Relaxed structures from a DFT study of these cases:
- MoOCl4 adsorbed on 4H-SiC(0001), with one OH on each top Si atom
- the reaction O-H* + MoOCl4 → O-MoOCl3* + HCl on 4H-SiC(0001), with one OH on each top Si atom
- the reaction O-H* + MoOCl4 → O-MoCl4(OH)* on 4H-SiC(0001), with one OH on each top Si atom

They can include metastable forms and reference structures, such as a clean host or a free molecule. Learned potentials proposed many of the starting structures, and made any amorphous part.

A slab (C48Cl4H24MoO13Si48), relaxed in r2SCAN+rVV10 with the first 36 atoms held:
138
Lattice="10.6518 0 0 -5.3259 9.2248 0 0 0 30" pbc="T T F"
H 0 0 6
H 5.326 0 6
H 2.663 1.538 6
H 7.989 1.538 6
H 0 3.075 6
H 5.326 3.075 6
H -2.663 4.613 6
H 2.663 4.613 6
H 0 6.15 6
H 5.326 6.15 6
H -2.663 7.688 6
H 2.663 7.688 6
C 0 0 7.098
C 5.326 0 7.098
C 2.663 1.537 7.098
C 7.989 1.537 7.098
C 0 3.075 7.098
C 5.326 3.075 7.098
C -2.663 4.612 7.098
C 2.663 4.612 7.098
C 0 6.15 7.098
C 5.326 6.15 7.098
C -2.663 7.687 7.098
C 2.663 7.687 7.098
Si 3.551 0 7.729
Si 8.876 0 7.729
Si 0.888 1.537 7.729
Si 6.214 1.537 7.729
Si -1.775 3.075 7.729
Si 3.551 3.075 7.729
Si 0.888 4.612 7.729
Si 6.214 4.612 7.729
Si -1.775 6.15 7.729
Si 3.551 6.15 7.729
Si -4.438 7.687 7.729
Si 0.888 7.687 7.729
C 8.876 -0.001 9.616
C 0.887 1.538 9.616
C 6.213 1.539 9.616
C -1.776 3.074 9.616
C 3.55 3.074 9.616
C 0.887 4.613 9.616
C 6.213 4.613 9.616
C -1.776 6.149 9.616
C 3.55 6.149 9.616
C -4.439 7.688 9.616
C 0.888 7.688 9.616
C -1.776 9.223 9.616
Si -0.001 0.002 10.248
Si 5.325 0.001 10.247
Si 2.662 1.536 10.247
Si 7.988 1.536 10.248
Si -0.001 3.076 10.247
Si 5.325 3.076 10.247
Si 2.662 4.611 10.247
Si 7.988 4.611 10.247
Si -0.001 6.151 10.246
Si 5.325 6.151 10.248
Si -2.664 7.686 10.248
Si 2.662 7.686 10.247
C 0 0.004 12.13
C 5.326 0.004 12.128
C 2.663 1.533 12.128
C 7.989 1.534 12.129
C 0 3.079 12.128
C 5.326 3.079 12.129
C 2.663 4.608 12.128
C 7.989 4.609 12.129
C 0 6.154 12.127
C 5.326 6.154 12.13
C -2.663 7.683 12.13
C 2.664 7.684 12.129
Si -0.888 1.543 12.768
Si 4.437 1.543 12.764
Si 1.775 3.069 12.765
Si 7.101 3.069 12.766
Si -0.887 4.619 12.764
Si 4.438 4.618 12.766
Si 1.775 6.144 12.764
Si 7.1 6.144 12.769
Si -0.888 7.693 12.765
Si 4.439 7.693 12.768
Si -3.551 9.219 12.767
Si 1.775 9.219 12.766
C -0.883 1.553 14.658
C 4.442 1.552 14.653
C 1.78 3.059 14.654
C 7.107 3.06 14.656
C -0.881 4.629 14.652
C 4.442 4.627 14.655
C 1.78 6.135 14.652
C 7.105 6.133 14.662
C -0.882 7.703 14.653
C 4.444 7.702 14.658
C -3.546 9.209 14.658
C 1.78 9.21 14.655
Si 0.012 0.018 15.27
Si 5.338 0.019 15.267
Si 2.675 1.52 15.267
Si 8.001 1.52 15.269
Si 0.013 3.095 15.268
Si 5.337 3.092 15.264
Si -2.648 4.593 15.266
Si 2.673 4.595 15.266
Si 0.013 6.169 15.266
Si 5.336 6.164 15.274
Si -2.649 7.669 15.268
Si 2.674 7.669 15.264
O 0.123 0.085 16.917
O 5.446 0.09 16.913
O 2.787 1.455 16.914
O 8.108 1.451 16.916
O 5.455 3.148 16.906
O 0.12 3.169 16.914
O -2.516 4.524 16.909
O 2.773 4.534 16.908
O 0.122 6.24 16.911
O 5.423 6.229 16.924
O -2.519 7.607 16.911
O 2.781 7.604 16.909
H 4.645 0.434 17.337
H 9.973 0.423 17.345
H 1.987 1.114 17.342
H 7.302 1.117 17.34
H -0.676 3.533 17.331
H 1.976 4.188 17.338
H -0.678 6.589 17.334
H 4.634 6.628 17.33
H 1.996 7.232 17.338
H 4.641 3.416 17.362
H 7.374 4.132 17.363
H -3.304 7.274 17.372
Cl 3.943 3.601 19.867
Cl 7.094 3.565 19.885
Cl -3.509 6.722 19.94
Cl 3.98 6.761 19.903
Mo 5.534 5.16 20.438
O 5.516 5.136 22.087

A slab (C48Cl4H24MoO13Si48), relaxed in r2SCAN+rVV10 with the first 36 atoms held:
138
Lattice="10.6518 0 0 -5.3259 9.2248 0 0 0 30" pbc="T T F"
H 0 0 6
H 5.326 0 6
H 2.663 1.538 6
H 7.989 1.538 6
H 0 3.075 6
H 5.326 3.075 6
H -2.663 4.613 6
H 2.663 4.613 6
H 0 6.15 6
H 5.326 6.15 6
H -2.663 7.688 6
H 2.663 7.688 6
C 0 0 7.098
C 5.326 0 7.098
C 2.663 1.537 7.098
C 7.989 1.537 7.098
C 0 3.075 7.098
C 5.326 3.075 7.098
C -2.663 4.612 7.098
C 2.663 4.612 7.098
C 0 6.15 7.098
C 5.326 6.15 7.098
C -2.663 7.687 7.098
C 2.663 7.687 7.098
Si 3.551 0 7.729
Si 8.876 0 7.729
Si 0.888 1.537 7.729
Si 6.214 1.537 7.729
Si -1.775 3.075 7.729
Si 3.551 3.075 7.729
Si 0.888 4.612 7.729
Si 6.214 4.612 7.729
Si -1.775 6.15 7.729
Si 3.551 6.15 7.729
Si -4.438 7.687 7.729
Si 0.888 7.687 7.729
C 3.55 0.001 9.616
C 8.876 0.001 9.616
C 0.887 1.537 9.616
C 6.213 1.536 9.616
C -1.776 3.076 9.616
C 3.55 3.076 9.616
C 0.887 4.611 9.616
C 6.213 4.611 9.616
C -1.776 6.151 9.616
C 3.551 6.151 9.616
C -4.439 7.686 9.616
C 0.887 7.686 9.616
Si 2.662 1.539 10.247
Si 7.988 1.539 10.247
Si -0.001 3.074 10.247
Si 5.325 3.073 10.247
Si -2.664 4.614 10.248
Si 2.662 4.614 10.246
Si -0.001 6.148 10.248
Si 5.326 6.149 10.247
Si -2.664 7.689 10.248
Si 2.662 7.689 10.247
Si -0.001 9.223 10.247
Si 5.325 9.223 10.247
C 2.663 1.541 12.128
C 7.989 1.541 12.129
C 0 3.071 12.129
C 5.326 3.07 12.128
C -2.663 4.616 12.13
C 2.663 4.617 12.126
C -0.001 6.145 12.13
C 5.327 6.146 12.129
C -2.663 7.691 12.13
C 2.663 7.691 12.128
C 0 9.22 12.128
C 5.326 9.221 12.129
Si 1.775 0.006 12.767
Si 7.1 0.005 12.765
Si 4.438 1.531 12.765
Si 9.764 1.532 12.766
Si 1.776 3.081 12.764
Si 7.101 3.081 12.766
Si -0.889 4.606 12.769
Si 4.438 4.607 12.764
Si -3.55 6.155 12.768
Si 1.775 6.155 12.765
Si -0.888 7.681 12.767
Si 4.438 7.682 12.765
C 1.78 0.015 14.658
C 7.105 0.014 14.653
C 4.443 1.521 14.654
C 9.77 1.522 14.655
C 1.782 3.091 14.651
C 7.106 3.089 14.655
C -0.884 4.596 14.661
C 4.443 4.598 14.652
C -3.544 6.164 14.658
C 1.781 6.165 14.653
C -0.883 7.671 14.657
C 4.443 7.673 14.654
Si 2.676 1.557 15.268
Si 8 1.554 15.263
Si 0.015 3.055 15.266
Si 5.336 3.057 15.265
Si -2.653 4.627 15.275
Si 2.676 4.631 15.265
Si 0.014 6.131 15.268
Si 5.337 6.132 15.264
Si -2.651 7.705 15.27
Si 2.675 7.705 15.267
Si -5.314 9.207 15.269
Si 0.013 9.207 15.267
O 2.783 1.631 16.913
O 8.121 1.608 16.906
O 0.146 2.986 16.909
O 5.439 2.996 16.908
O -2.563 4.692 16.924
O 2.786 4.702 16.911
O 0.143 6.069 16.911
O 5.447 6.067 16.908
O -2.538 7.773 16.916
O 2.784 7.775 16.913
O -5.207 9.139 16.915
O 0.126 9.14 16.914
H 1.985 1.991 17.331
H 4.639 2.658 17.34
H 1.984 5.047 17.335
H 7.298 5.081 17.333
H 4.659 5.704 17.34
H -3.341 8.106 17.346
H 1.98 8.111 17.338
H -0.675 8.8 17.343
H 4.637 8.813 17.34
H 7.303 1.855 17.365
H -0.617 2.593 17.361
H -0.642 5.734 17.37
Cl -0.9 1.993 19.88
Cl 6.602 2.042 19.863
Cl -0.838 5.149 19.941
Cl 6.651 5.202 19.904
Mo 8.198 3.593 20.439
O 8.181 3.566 22.087

A slab (C48Cl4H24MoO13Si48), relaxed in r2SCAN+rVV10 with the first 36 atoms held:
138
Lattice="10.6518 0 0 -5.3259 9.2248 0 0 0 30" pbc="T T F"
H 0 0 6
H 5.326 0 6
H 2.663 1.538 6
H 7.989 1.538 6
H 0 3.075 6
H 5.326 3.075 6
H -2.663 4.613 6
H 2.663 4.613 6
H 0 6.15 6
H 5.326 6.15 6
H -2.663 7.688 6
H 2.663 7.688 6
C 0 0 7.098
C 5.326 0 7.098
C 2.663 1.537 7.098
C 7.989 1.537 7.098
C 0 3.075 7.098
C 5.326 3.075 7.098
C -2.663 4.612 7.098
C 2.663 4.612 7.098
C 0 6.15 7.098
C 5.326 6.15 7.098
C -2.663 7.687 7.098
C 2.663 7.687 7.098
Si 3.551 0 7.729
Si 8.876 0 7.729
Si 0.888 1.537 7.729
Si 6.214 1.537 7.729
Si -1.775 3.075 7.729
Si 3.551 3.075 7.729
Si 0.888 4.612 7.729
Si 6.214 4.612 7.729
Si -1.775 6.15 7.729
Si 3.551 6.15 7.729
Si -4.438 7.687 7.729
Si 0.888 7.687 7.729
C 3.55 0.001 9.616
C 8.876 0.001 9.616
C 0.887 1.536 9.616
C 6.213 1.536 9.616
C -1.776 3.076 9.616
C 3.55 3.076 9.616
C 0.887 4.611 9.616
C 6.213 4.611 9.616
C -1.776 6.151 9.616
C 3.55 6.151 9.616
C 0.887 7.686 9.616
C 6.213 7.686 9.616
Si 2.662 1.539 10.247
Si 7.988 1.539 10.247
Si -0.001 3.073 10.247
Si 5.325 3.073 10.247
Si -2.664 4.614 10.247
Si 2.662 4.614 10.247
Si -0.001 6.148 10.247
Si 5.325 6.148 10.247
Si -2.664 7.689 10.247
Si 2.662 7.689 10.247
Si -0.001 9.223 10.247
Si 5.325 9.223 10.247
C 2.663 1.542 12.128
C 7.989 1.542 12.129
C 0 3.07 12.129
C 5.326 3.07 12.129
C -2.663 4.616 12.129
C 2.663 4.617 12.129
C 0 6.145 12.128
C 5.326 6.145 12.13
C -2.663 7.691 12.128
C 2.663 7.691 12.129
C 0 9.22 12.129
C 5.325 9.221 12.128
Si 1.774 0.007 12.764
Si 7.101 0.006 12.766
Si 4.438 1.531 12.766
Si 9.764 1.532 12.766
Si 1.775 3.082 12.766
Si 7.101 3.08 12.765
Si -0.887 4.606 12.766
Si 4.438 4.606 12.767
Si -3.55 6.156 12.766
Si 1.775 6.156 12.766
Si -0.887 7.681 12.765
Si 4.438 7.681 12.766
C 1.779 0.017 14.652
C 7.106 0.016 14.656
C 4.443 1.52 14.656
C 9.769 1.522 14.656
C 1.781 3.092 14.656
C 7.106 3.09 14.654
C -0.882 4.596 14.655
C 4.444 4.597 14.657
C -3.543 6.165 14.657
C 1.78 6.166 14.656
C -0.882 7.67 14.654
C 4.443 7.671 14.656
Si 2.674 1.557 15.266
Si 8.001 1.556 15.268
Si 0.012 3.056 15.269
Si 5.338 3.055 15.265
Si -2.649 4.629 15.266
Si 2.676 4.632 15.269
Si 0.012 6.131 15.269
Si 5.34 6.132 15.268
Si -2.651 7.709 15.263
Si 2.674 7.706 15.268
Si -5.315 9.206 15.266
Si 0.012 9.204 15.268
O 2.777 1.625 16.913
O 8.108 1.624 16.914
O 0.126 2.984 16.914
O 5.454 2.982 16.911
O -2.522 4.682 16.909
O 2.787 4.704 16.915
O 0.12 6.064 16.914
O 5.451 6.064 16.913
O -2.549 7.798 16.908
O 2.779 7.776 16.913
O -5.195 9.141 16.91
O 0.12 9.131 16.915
H 1.975 1.975 17.333
H 7.306 1.969 17.338
H -0.678 2.649 17.341
H 4.651 2.651 17.342
H 1.991 5.056 17.341
H -0.681 5.731 17.349
H 4.65 5.729 17.346
H 1.982 8.13 17.335
H -3.295 8.271 17.312
H -0.675 8.769 17.338
H 7.314 4.931 17.371
H 4.677 8.777 17.358
Cl 6.198 4.632 19.832
Cl -1.791 6.316 19.905
Cl 4.501 7.298 19.864
Cl -3.482 8.981 19.88
Mo 6.676 6.803 20.416
O 6.656 6.791 22.065

A slab (C48Cl4H24MoO13Si48), relaxed in r2SCAN+rVV10 with the first 36 atoms held:
138
Lattice="10.6518 0 0 -5.3259 9.2248 0 0 0 30" pbc="T T F"
H 0 0 6
H 5.326 0 6
H 2.663 1.538 6
H 7.989 1.538 6
H 0 3.075 6
H 5.326 3.075 6
H -2.663 4.613 6
H 2.663 4.613 6
H 0 6.15 6
H 5.326 6.15 6
H -2.663 7.688 6
H 2.663 7.688 6
C 0 0 7.098
C 5.326 0 7.098
C 2.663 1.537 7.098
C 7.989 1.537 7.098
C 0 3.075 7.098
C 5.326 3.075 7.098
C -2.663 4.612 7.098
C 2.663 4.612 7.098
C 0 6.15 7.098
C 5.326 6.15 7.098
C -2.663 7.687 7.098
C 2.663 7.687 7.098
Si 3.551 0 7.729
Si 8.876 0 7.729
Si 0.888 1.537 7.729
Si 6.214 1.537 7.729
Si -1.775 3.075 7.729
Si 3.551 3.075 7.729
Si 0.888 4.612 7.729
Si 6.214 4.612 7.729
Si -1.775 6.15 7.729
Si 3.551 6.15 7.729
Si -4.438 7.687 7.729
Si 0.888 7.687 7.729
C 3.55 0.001 9.616
C 8.876 0.001 9.616
C 0.887 1.536 9.616
C 6.213 1.536 9.616
C -1.776 3.076 9.616
C 3.55 3.076 9.616
C 0.887 4.611 9.616
C 6.213 4.612 9.616
C -1.776 6.151 9.616
C 3.55 6.151 9.616
C -4.439 7.686 9.616
C 0.887 7.686 9.616
Si 2.662 1.539 10.247
Si 7.988 1.539 10.248
Si -0.001 3.073 10.247
Si 5.325 3.073 10.247
Si -2.664 4.614 10.247
Si 2.662 4.614 10.247
Si -0.001 6.148 10.247
Si 5.325 6.149 10.247
Si -2.664 7.689 10.247
Si 2.662 7.689 10.247
Si -0.001 9.223 10.247
Si 5.325 9.223 10.247
C 2.663 1.542 12.128
C 7.989 1.542 12.129
C 0 3.071 12.129
C 5.326 3.071 12.128
C -2.663 4.617 12.129
C 2.663 4.617 12.128
C 0 6.146 12.129
C 5.326 6.146 12.129
C -2.663 7.692 12.129
C 2.663 7.692 12.128
C 0 9.221 12.128
C 5.326 9.221 12.129
Si 1.775 0.006 12.767
Si 7.101 0.006 12.765
Si 4.438 1.531 12.765
Si 9.764 1.532 12.767
Si 1.776 3.081 12.765
Si 7.101 3.081 12.766
Si -0.888 4.606 12.766
Si 4.438 4.607 12.765
Si -3.551 6.156 12.767
Si 1.775 6.156 12.766
Si -0.888 7.681 12.766
Si 4.438 7.682 12.766
C 1.781 0.017 14.657
C 7.106 0.016 14.653
C 4.444 1.521 14.655
C 9.77 1.523 14.658
C 1.782 3.091 14.653
C 7.107 3.092 14.655
C -0.881 4.597 14.655
C 4.444 4.597 14.653
C -3.545 6.166 14.657
C 1.781 6.166 14.656
C -0.882 7.671 14.656
C 4.443 7.672 14.656
Si 2.676 1.557 15.268
Si 8.001 1.555 15.267
Si 0.015 3.057 15.268
Si 5.338 3.057 15.265
Si -2.649 4.63 15.267
Si 2.676 4.631 15.266
Si 0.013 6.131 15.268
Si 5.338 6.132 15.267
Si -2.65 7.706 15.269
Si 2.675 7.707 15.268
Si -5.313 9.207 15.27
Si 0.013 9.206 15.265
O 2.783 1.632 16.913
O 8.108 1.61 16.91
O 0.149 2.997 16.91
O 5.45 2.992 16.909
O -2.522 4.698 16.911
O 2.787 4.705 16.912
O 0.117 6.061 16.915
O 5.441 6.062 16.912
O -2.539 7.78 16.914
O 2.78 7.779 16.914
O -5.203 9.132 16.915
O 0.123 9.135 16.912
H 1.982 1.986 17.331
H 4.654 2.652 17.346
H 1.984 5.046 17.336
H -0.685 5.709 17.332
H 4.646 5.699 17.333
H -3.343 8.118 17.339
H 1.983 8.137 17.335
H -0.678 8.788 17.336
H 4.644 8.796 17.339
H 7.292 1.892 17.351
H -0.651 2.72 17.38
H 7.328 5.004 17.364
O -1.546 3.086 19.433
Cl 6.377 1.584 19.833
Cl 6.447 4.722 19.858
Mo 7.923 3.115 20.587
Cl 8.557 1.517 22.096
Cl -1.996 4.669 22.098

A slab (C48Cl4H24MoO13Si48), relaxed in r2SCAN+rVV10 with the first 36 atoms held:
138
Lattice="10.6518 0 0 -5.3259 9.2248 0 0 0 30" pbc="T T F"
H 0 0 6
H 5.326 0 6
H 2.663 1.538 6
H 7.989 1.538 6
H 0 3.075 6
H 5.326 3.075 6
H -2.663 4.613 6
H 2.663 4.613 6
H 0 6.15 6
H 5.326 6.15 6
H -2.663 7.688 6
H 2.663 7.688 6
C 0 0 7.098
C 5.326 0 7.098
C 2.663 1.537 7.098
C 7.989 1.537 7.098
C 0 3.075 7.098
C 5.326 3.075 7.098
C -2.663 4.612 7.098
C 2.663 4.612 7.098
C 0 6.15 7.098
C 5.326 6.15 7.098
C -2.663 7.687 7.098
C 2.663 7.687 7.098
Si 3.551 0 7.729
Si 8.876 0 7.729
Si 0.888 1.537 7.729
Si 6.214 1.537 7.729
Si -1.775 3.075 7.729
Si 3.551 3.075 7.729
Si 0.888 4.612 7.729
Si 6.214 4.612 7.729
Si -1.775 6.15 7.729
Si 3.551 6.15 7.729
Si -4.438 7.687 7.729
Si 0.888 7.687 7.729
C 3.55 0.001 9.616
C 8.876 0.001 9.616
C 0.887 1.537 9.616
C 6.213 1.536 9.616
C -1.776 3.076 9.616
C 3.551 3.076 9.616
C 0.887 4.611 9.616
C 6.213 4.611 9.616
C -1.776 6.151 9.617
C 3.55 6.151 9.616
C -4.438 7.686 9.616
C 0.887 7.686 9.616
Si 2.663 1.539 10.247
Si 7.988 1.539 10.247
Si -0.001 3.074 10.248
Si 5.325 3.073 10.247
Si -2.663 4.614 10.248
Si 2.663 4.614 10.246
Si -0.001 6.148 10.248
Si 5.326 6.148 10.247
Si -2.664 7.689 10.247
Si 2.662 7.689 10.247
Si -0.001 9.223 10.247
Si 5.325 9.223 10.245
C 2.663 1.542 12.128
C 7.988 1.542 12.129
C -0.001 3.072 12.13
C 5.326 3.07 12.129
C -2.663 4.616 12.13
C 2.663 4.617 12.128
C -0.001 6.144 12.131
C 5.327 6.145 12.129
C -2.663 7.692 12.129
C 2.662 7.691 12.128
C 0 9.22 12.129
C 5.326 9.22 12.126
Si 1.775 0.007 12.764
Si 7.101 0.006 12.766
Si 4.438 1.531 12.766
Si 9.764 1.531 12.763
Si 1.776 3.082 12.764
Si 7.101 3.081 12.767
Si -0.89 4.606 12.772
Si 4.438 4.606 12.765
Si -3.55 6.155 12.766
Si 1.775 6.156 12.766
Si -0.887 7.681 12.766
Si 4.438 7.682 12.763
C 9.77 1.52 14.649
C 1.78 0.017 14.653
C 7.106 0.016 14.656
C 4.444 1.521 14.656
C 1.782 3.092 14.652
C 7.107 3.091 14.658
C -0.885 4.596 14.668
C 4.443 4.596 14.655
C -3.544 6.165 14.656
C 1.781 6.165 14.656
C -0.882 7.671 14.656
C 4.443 7.672 14.652
Si 2.675 1.557 15.266
Si 8.003 1.556 15.262
Si 0.014 3.052 15.263
Si 5.338 3.056 15.269
Si -2.654 4.63 15.28
Si 2.676 4.63 15.268
Si 0.014 6.133 15.271
Si 5.337 6.133 15.259
Si -2.651 7.708 15.262
Si 2.676 7.706 15.267
Si -5.314 9.206 15.265
Si 0.013 9.207 15.268
O 2.782 1.63 16.912
O 8.134 1.626 16.904
O 0.137 2.964 16.904
O 5.446 2.988 16.914
O -2.594 4.71 16.935
O 2.784 4.701 16.914
O 0.149 6.077 16.915
O 5.448 6.068 16.904
O -2.536 7.782 16.906
O 2.789 7.779 16.913
O -5.207 9.132 16.911
O 0.122 9.139 16.915
H 1.98 1.982 17.33
H -0.646 2.594 17.339
H 4.648 2.642 17.342
H 1.984 5.048 17.34
H 7.242 5.097 17.3
H 4.661 5.703 17.337
H -3.339 8.108 17.343
H 1.985 8.115 17.338
H -0.683 8.802 17.339
H 4.643 8.783 17.331
H 7.348 1.966 17.359
H -0.657 5.824 17.389
Cl -1.704 6.565 19.839
Cl 6.193 5.022 19.903
Cl -0.169 3.823 19.975
Cl 7.73 2.273 20.054
Mo -2.316 4.446 20.482
O -2.323 4.53 22.13

A slab (C48Cl4H24MoO13Si48), relaxed in r2SCAN+rVV10 with the first 36 atoms held:
138
Lattice="10.6518 0 0 -5.3259 9.2248 0 0 0 30" pbc="T T F"
H 0 0 6
H 5.326 0 6
H 2.663 1.538 6
H 7.989 1.538 6
H 0 3.075 6
H 5.326 3.075 6
H -2.663 4.613 6
H 2.663 4.613 6
H 0 6.15 6
H 5.326 6.15 6
H -2.663 7.688 6
H 2.663 7.688 6
C 0 0 7.098
C 5.326 0 7.098
C 2.663 1.537 7.098
C 7.989 1.537 7.098
C 0 3.075 7.098
C 5.326 3.075 7.098
C -2.663 4.612 7.098
C 2.663 4.612 7.098
C 0 6.15 7.098
C 5.326 6.15 7.098
C -2.663 7.687 7.098
C 2.663 7.687 7.098
Si 3.551 0 7.729
Si 8.876 0 7.729
Si 0.888 1.537 7.729
Si 6.214 1.537 7.729
Si -1.775 3.075 7.729
Si 3.551 3.075 7.729
Si 0.888 4.612 7.729
Si 6.214 4.612 7.729
Si -1.775 6.15 7.729
Si 3.551 6.15 7.729
Si -4.438 7.687 7.729
Si 0.888 7.687 7.729
C 3.55 0.001 9.616
C 8.876 0.001 9.616
C 0.887 1.536 9.616
C 6.213 1.536 9.616
C -1.776 3.076 9.616
C 3.55 3.076 9.616
C 0.887 4.611 9.616
C 6.213 4.611 9.616
C -1.776 6.151 9.616
C 3.55 6.151 9.616
C -4.438 7.686 9.616
C 0.887 7.686 9.616
Si 2.662 1.539 10.247
Si 7.988 1.539 10.247
Si -0.001 3.073 10.247
Si 5.325 3.073 10.247
Si -2.664 4.614 10.247
Si 2.662 4.614 10.247
Si -0.001 6.148 10.247
Si 5.325 6.148 10.247
Si -2.664 7.689 10.247
Si 2.662 7.689 10.247
Si -0.001 9.223 10.247
Si 5.325 9.223 10.247
C 2.663 1.541 12.128
C 7.989 1.541 12.129
C 0 3.071 12.129
C 5.326 3.07 12.128
C -2.663 4.617 12.129
C 2.663 4.617 12.128
C 0 6.145 12.129
C 5.326 6.145 12.128
C -2.663 7.691 12.129
C 2.663 7.692 12.128
C 0 9.22 12.129
C 5.326 9.22 12.129
Si 1.775 0.006 12.766
Si 7.101 0.006 12.766
Si 4.438 1.53 12.766
Si 9.764 1.531 12.765
Si 1.776 3.081 12.765
Si 7.101 3.081 12.766
Si -0.888 4.606 12.767
Si 4.438 4.606 12.765
Si -3.551 6.156 12.766
Si 1.775 6.156 12.765
Si -0.888 7.68 12.767
Si 4.438 7.681 12.766
C 1.78 0.016 14.656
C 7.106 0.016 14.656
C 4.443 1.519 14.655
C 9.769 1.52 14.654
C 1.781 3.092 14.653
C 7.105 3.091 14.655
C -0.882 4.595 14.657
C 4.443 4.596 14.654
C -3.546 6.166 14.656
C 1.781 6.167 14.654
C -0.882 7.67 14.658
C 4.444 7.67 14.656
Si 2.675 1.557 15.267
Si 8 1.557 15.266
Si 0.013 3.054 15.266
Si 5.337 3.055 15.266
Si -2.651 4.63 15.267
Si 2.675 4.632 15.266
Si 0.014 6.129 15.269
Si 5.338 6.13 15.268
Si -2.65 7.706 15.268
Si 2.676 7.707 15.268
Si -5.314 9.205 15.267
Si 0.012 9.205 15.269
O 2.779 1.633 16.914
O 8.122 1.622 16.909
O 0.131 2.977 16.91
O 5.436 2.986 16.911
O -2.547 4.699 16.911
O 2.78 4.707 16.913
O 0.139 6.059 16.912
O 5.443 6.054 16.914
O -2.543 7.782 16.914
O 2.784 7.782 16.914
O -5.207 9.133 16.913
O 0.119 9.133 16.915
H 1.981 1.997 17.329
H -0.641 2.573 17.339
H 4.64 2.623 17.33
H 7.301 5.034 17.338
H 1.981 5.072 17.327
H 4.645 5.697 17.333
H -3.343 8.137 17.334
H 1.987 8.141 17.335
H -0.676 8.77 17.335
H 4.642 8.788 17.335
H 7.347 1.988 17.362
H -0.636 5.69 17.364
O -0.864 4.737 19.459
Cl 7.067 3.181 19.818
Cl -0.857 1.626 19.85
Mo -1.485 3.71 20.596
Cl -2.542 5.1 22.073
Cl 0.174 3.503 22.156

A slab (C48H24O12Si48), relaxed in r2SCAN+rVV10 with the first 36 atoms held:
132
Lattice="10.6518 0 0 -5.3259 9.2248 0 0 0 30" pbc="T T F"
H 0 0 6
H 5.326 0 6
H 2.663 1.538 6
H 7.989 1.538 6
H 0 3.075 6
H 5.326 3.075 6
H -2.663 4.613 6
H 2.663 4.613 6
H 0 6.15 6
H 5.326 6.15 6
H -2.663 7.688 6
H 2.663 7.688 6
C 0 0 7.098
C 5.326 0 7.098
C 2.663 1.537 7.098
C 7.989 1.537 7.098
C 0 3.075 7.098
C 5.326 3.075 7.098
C -2.663 4.612 7.098
C 2.663 4.612 7.098
C 0 6.15 7.098
C 5.326 6.15 7.098
C -2.663 7.687 7.098
C 2.663 7.687 7.098
Si 3.551 0 7.729
Si 8.876 0 7.729
Si 0.888 1.537 7.729
Si 6.214 1.537 7.729
Si -1.775 3.075 7.729
Si 3.551 3.075 7.729
Si 0.888 4.612 7.729
Si 6.214 4.612 7.729
Si -1.775 6.15 7.729
Si 3.551 6.15 7.729
Si -4.438 7.687 7.729
Si 0.888 7.687 7.729
C 0.888 1.538 9.617
C 6.214 1.539 9.617
C -1.775 3.074 9.617
C 3.551 3.074 9.617
C 0.888 4.613 9.617
C 6.214 4.613 9.617
C -1.775 6.149 9.617
C 3.551 6.149 9.617
C -4.438 7.688 9.617
C 0.888 7.688 9.617
C -1.775 9.223 9.617
C 3.551 9.224 9.617
Si 0 0.002 10.246
Si 5.326 0.001 10.246
Si 2.663 1.536 10.246
Si 7.989 1.536 10.247
Si 0 3.076 10.246
Si 5.326 3.076 10.246
Si -2.663 4.611 10.246
Si 2.663 4.611 10.246
Si 0 6.151 10.246
Si 5.326 6.151 10.246
Si -2.663 7.686 10.246
Si 2.663 7.686 10.246
C 0 0.004 12.129
C 5.327 0.004 12.129
C 2.664 1.533 12.129
C 7.989 1.533 12.13
C 0 3.079 12.129
C 5.326 3.079 12.13
C 2.663 4.608 12.129
C 7.989 4.608 12.129
C 0 6.154 12.129
C 5.327 6.154 12.13
C -2.662 7.683 12.129
C 2.663 7.683 12.129
Si -0.887 1.544 12.765
Si 4.439 1.544 12.764
Si 1.776 3.069 12.764
Si 7.102 3.068 12.765
Si -0.887 4.619 12.765
Si 4.439 4.619 12.765
Si 1.776 6.143 12.764
Si 7.102 6.143 12.765
Si -0.887 7.693 12.764
Si 4.439 7.694 12.764
Si -3.55 9.218 12.765
Si 1.776 9.218 12.765
C -0.882 1.554 14.656
C 4.444 1.554 14.656
C 1.781 3.058 14.656
C 7.108 3.058 14.656
C -0.881 4.629 14.656
C 4.444 4.629 14.656
C 1.781 6.133 14.656
C 7.108 6.132 14.656
C -0.882 7.704 14.656
C 4.444 7.704 14.656
C -3.545 9.207 14.657
C 1.781 9.208 14.656
Si 0.013 0.019 15.266
Si 5.339 0.019 15.265
Si 2.676 1.518 15.265
Si 8.002 1.518 15.265
Si 0.013 3.094 15.265
Si 5.339 3.095 15.265
Si -2.65 4.593 15.266
Si 2.675 4.592 15.265
Si 0.013 6.169 15.265
Si 5.339 6.169 15.265
Si -2.65 7.668 15.265
Si 2.676 7.667 15.265
O 0.116 0.096 16.914
O 5.442 0.095 16.914
O 2.781 1.443 16.914
O 8.106 1.441 16.914
O 0.117 3.171 16.914
O 5.444 3.17 16.914
O -2.545 4.516 16.914
O 2.777 4.517 16.914
O 0.116 6.245 16.914
O 5.442 6.246 16.914
O -2.545 7.592 16.914
O 2.78 7.591 16.914
H 4.642 0.457 17.326
H 9.967 0.458 17.325
H 1.98 1.084 17.328
H 7.305 1.079 17.326
H -0.682 3.536 17.325
H 4.644 3.529 17.328
H 1.976 4.155 17.324
H 7.308 4.153 17.326
H -0.683 6.61 17.325
H 4.642 6.61 17.325
H -3.345 7.232 17.327
H 1.981 7.226 17.326
